Relaxed crystal structures

VRu2B (Fm-3m), relaxed in r2SCAN:
{"group": "Fm-3m", "cell": {"a": 5.697}, "sites": [["V", "4a", 0, 0, 0], ["Ru", "8c", 0.25, 0.25, 0.25], ["B", "4b", 0.5, 0.5, 0.5]]}

VRu2B (Cmcm), relaxed in r2SCAN:
{"group": "Cmcm", "cell": {"a": 2.873, "b": 9.204, "c": 6.923}, "sites": [["Ru", "8f", 0, 0.1351, 0.0514], ["V", "4c", 0, 0.4365, 0.25], ["B", "4c", 0, 0.7392, 0.25]]}

VRu2B (P21/c), relaxed in r2SCAN:
{"group": "P2_1/c", "cell": {"a": 4.822, "b": 5.364, "c": 8.378, "beta": 121.48}, "sites": [["V", "4e", 0.1068, 0.0201, 0.2514], ["Ru", "4e", 0.2178, 0.6811, 0.0588], ["Ru", "4e", 0.3736, 0.1817, 0.0474], ["B", "4e", 0.3387, 0.114, 0.7583]]}

VRu2B (P-1), relaxed in r2SCAN:
{"group": "P-1", "cell": {"a": 4.519, "b": 4.297, "c": 9.545, "alpha": 83.49, "beta": 83.15, "gamma": 89.17}, "sites": [["B", "2i", 0.618, 0.3628, 0.051], ["B", "2i", 0.1067, 0.8612, 0.0509], ["V", "2i", 0.1127, 0.3435, 0.1243], ["V", "2i", 0.5773, 0.8442, 0.1226], ["Ru", "2i", 0.6211, 0.3049, 0.2859], ["Ru", "2i", -0.0149, 0.8005, 0.2859], ["Ru", "2i", 0.0988, 0.2667, 0.4276], ["Ru", "2i", 0.4375, 0.7689, 0.4279]]}

VRu2B (P-1), relaxed in r2SCAN:
{"group": "P-1", "cell": {"a": 4.501, "b": 4.265, "c": 47.316, "alpha": 88.69, "beta": 88.62, "gamma": 89.22}, "sites": [["B", "2i", 0.6224, 0.3724, 0.0106], ["B", "2i", 0.1223, 0.8723, 0.0106], ["V", "2i", 0.1189, 0.3688, 0.0246], ["V", "2i", 0.6188, 0.8689, 0.0245], ["V", "2i", 0.6102, 0.3601, 0.0594], ["V", "2i", 0.1101, 0.8602, 0.0594], ["B", "2i", 0.1067, 0.3566, 0.0733], ["B", "2i", 0.6066, 0.8568, 0.0733], ["B", "2i", 0.8514, 0.6014, 0.0944], ["B", "2i", 0.3514, 0.1013, 0.0944], ["V", "2i", 0.8479, 0.0979, 0.1084], ["V", "2i", 0.348, 0.5978, 0.1084], ["V", "2i", 0.8391, 0.5892, 0.1433], ["V", "2i", 0.3391, 0.0891, 0.1434], ["B", "2i", 0.8357, 0.0857, 0.1572], ["B", "2i", 0.3357, 0.5857, 0.1571], ["B", "2i", 0.5852, 0.3307, 0.1779], ["B", "2i", 0.0758, 0.8303, 0.1779], ["V", "2i", 0.0932, 0.3274, 0.1925], ["V", "2i", 0.5605, 0.8263, 0.1925], ["Ru", "2i", 0.6364, 0.3195, 0.2248], ["Ru", "2i", 0.0012, 0.8181, 0.2248], ["Ru", "2i", 0.1421, 0.312, 0.2535], ["Ru", "2i", 0.4812, 0.8112, 0.2535], ["Ru", "2i", 0.636, 0.3043, 0.2822], ["Ru", "2i", 0.9729, 0.8046, 0.2821], ["Ru", "2i", 0.1268, 0.2975, 0.3112], ["Ru", "2i", 0.4676, 0.7969, 0.3112], ["Ru", "2i", 0.6207, 0.29, 0.3406], ["Ru", "2i", 0.959, 0.7897, 0.3406], ["Ru", "2i", 0.1141, 0.2828, 0.3694], ["Ru", "2i", 0.4512, 0.7825, 0.3694], ["Ru", "2i", 0.6058, 0.2755, 0.3983], ["Ru", "2i", 0.945, 0.7753, 0.3983], ["Ru", "2i", 0.099, 0.2684, 0.4275], ["Ru", "2i", 0.4372, 0.7679, 0.4275], ["Ru", "2i", 0.5915, 0.261, 0.4565], ["Ru", "2i", 0.9302, 0.7607, 0.4565], ["Ru", "2i", 0.0843, 0.2538, 0.4855], ["Ru", "2i", 0.423, 0.7535, 0.4855]]}

VRu2B (P21/m), relaxed in r2SCAN:
{"group": "P2_1/m", "cell": {"a": 4.325, "b": 2.875, "c": 7.438, "beta": 98.27}, "sites": [["B", "2e", 0.8742, 0.25, 0.9757], ["V", "2e", 0.6471, 0.75, 0.1404], ["Ru", "2e", 0.1838, 0.25, 0.2349], ["Ru", "2e", 0.7368, 0.25, 0.4492]]}

VRu2B (P21/m), relaxed in r2SCAN:
{"group": "P2_1/m", "cell": {"a": 4.259, "b": 2.826, "c": 74.919, "beta": 91.49}, "sites": [["B", "2e", 0.2461, 0.25, 0.0168], ["B", "2e", 0.026, 0.75, 0.0216], ["B", "2e", 0.5184, 0.25, 0.0552], ["B", "2e", 0.2984, 0.75, 0.06], ["B", "2e", 0.7906, 0.25, 0.0936], ["B", "2e", 0.5705, 0.75, 0.0984], ["B", "2e", 0.062, 0.25, 0.132], ["B", "2e", 0.8417, 0.75, 0.1368], ["B", "2e", 0.343, 0.25, 0.1701], ["B", "2e", 0.1167, 0.75, 0.1748], ["V", "2e", 0.5273, 0.75, 0.0328], ["V", "2e", 0.7449, 0.25, 0.0056], ["V", "2e", 0.7997, 0.75, 0.0712], ["V", "2e", 0.0171, 0.25, 0.044], ["V", "2e", 0.0719, 0.75, 0.1096], ["V", "2e", 0.2892, 0.25, 0.0824], ["V", "2e", 0.3435, 0.75, 0.148], ["V", "2e", 0.5611, 0.25, 0.1207], ["V", "2e", 0.615, 0.75, 0.1868], ["V", "2e", 0.8334, 0.25, 0.1593], ["Ru", "2e", 0.1088, 0.25, 0.1965], ["Ru", "2e", 0.6204, 0.25, 0.2178], ["Ru", "2e", 0.1258, 0.75, 0.2276], ["Ru", "2e", 0.6347, 0.75, 0.2485], ["Ru", "2e", 0.1392, 0.25, 0.2585], ["Ru", "2e", 0.6489, 0.25, 0.2792], ["Ru", "2e", 0.153, 0.75, 0.2893], ["Ru", "2e", 0.6627, 0.75, 0.3102], ["Ru", "2e", 0.1675, 0.25, 0.3201], ["Ru", "2e", 0.677, 0.25, 0.3409], ["Ru", "2e", 0.1815, 0.75, 0.3509], ["Ru", "2e", 0.6911, 0.75, 0.3717], ["Ru", "2e", 0.1956, 0.25, 0.3817], ["Ru", "2e", 0.7052, 0.25, 0.4026], ["Ru", "2e", 0.2098, 0.75, 0.4126], ["Ru", "2e", 0.7194, 0.75, 0.4333], ["Ru", "2e", 0.224, 0.25, 0.4434], ["Ru", "2e", 0.7335, 0.25, 0.4642], ["Ru", "2e", 0.2381, 0.75, 0.4742], ["Ru", "2e", 0.7477, 0.75, 0.495]]}

VRu2B (I-4), relaxed in r2SCAN:
{"group": "I-4", "cell": {"a": 8.969, "c": 4.573}, "sites": [["Ru", "8g", 0.0748, 0.1191, 0.2503], ["V", "8g", 0.3609, 0.0322, 0.9768], ["Ru", "8g", 0.1659, 0.2272, 0.7505], ["B", "8g", 0.2917, 0.0489, 0.4809]]}

VRu2B (P63/mmc), relaxed in r2SCAN:
{"group": "P6_3/mmc", "cell": {"a": 2.868, "c": 13.569}, "sites": [["B", "2a", 0, 0, 0], ["V", "2b", 0, 1, 0.75], ["Ru", "4f", "1/3", "2/3", 0.0982]]}

VRu2B (P21/c), relaxed in r2SCAN:
{"group": "P2_1/c", "cell": {"a": 38.298, "b": 4.29, "c": 5.503, "beta": 90.65}, "sites": [["V", "4e", 0.0195, 0.1207, 0.8305], ["V", "4e", 0.0585, 0.8792, 0.1758], ["V", "4e", 0.0975, 0.122, 0.8361], ["V", "4e", 0.1366, 0.8803, 0.1817], ["V", "4e", 0.1752, 0.1296, 0.8402], ["B", "4e", 0.0195, 0.6075, 0.9669], ["B", "4e", 0.0585, 0.3931, 0.0392], ["B", "4e", 0.0974, 0.6083, 0.9735], ["B", "4e", 0.1367, 0.3924, 0.0462], ["B", "4e", 0.175, 0.6121, 0.9802], ["Ru", "4e", 0.2156, 0.7171, 0.7174], ["Ru", "4e", 0.2378, 0.2604, 0.9825], ["Ru", "4e", 0.2776, 0.7516, 0.9829], ["Ru", "4e", 0.2974, 0.2469, 0.737], ["Ru", "4e", 0.3381, 0.7496, 0.7367], ["Ru", "4e", 0.3584, 0.2497, 0.9882], ["Ru", "4e", 0.3989, 0.7506, 0.992], ["Ru", "4e", 0.419, 0.2496, 0.7439], ["Ru", "4e", 0.4596, 0.7496, 0.7468], ["Ru", "4e", 0.4797, 0.2502, 0.9986]]}

VRu2B (P21/c), no spin, relaxed in r2SCAN:
{"group": "P2_1/c", "cell": {"a": 15.347, "b": 4.32, "c": 5.503, "beta": 91.5}, "sites": [["V", "4e", 0.0487, 0.879, 0.1747], ["V", "4e", 0.1454, 0.13, 0.8363], ["B", "4e", 0.0495, 0.3917, 0.0385], ["B", "4e", 0.1445, 0.6109, 0.977], ["Ru", "4e", 0.2454, 0.7156, 0.7185], ["Ru", "4e", 0.3, 0.2627, 0.9888], ["Ru", "4e", 0.3997, 0.7519, 0.9936], ["Ru", "4e", 0.4491, 0.2465, 0.7496]]}

VRu2B (P21/m), relaxed in r2SCAN:
{"group": "P2_1/m", "cell": {"a": 4.308, "b": 2.835, "c": 7.567, "beta": 97.24}, "sites": [["B", "2e", 0.8714, 0.25, 0.9733], ["Ru", "2e", 0.669, 0.75, 0.1358], ["V", "2e", 0.1994, 0.25, 0.2586], ["Ru", "2e", 0.7421, 0.25, 0.4514]]}

VRu2B (Cmce), relaxed in r2SCAN:
{"group": "Cmce", "cell": {"a": 5.715, "b": 18.305, "c": 7.003}, "sites": [["V", "8f", 0, 0.0276, 0.2493], ["V", "8f", 0, 0.1896, 0.4409], ["Ru", "8e", 0.25, 0.2948, 0.25], ["Ru", "8f", 0, 0.1833, 0.0848], ["Ru", "16g", 0.2463, 0.0713, 0.5472], ["B", "8e", 0.25, 0.1233, 0.25], ["B", "8f", 0, 0.1155, 0.7535]]}
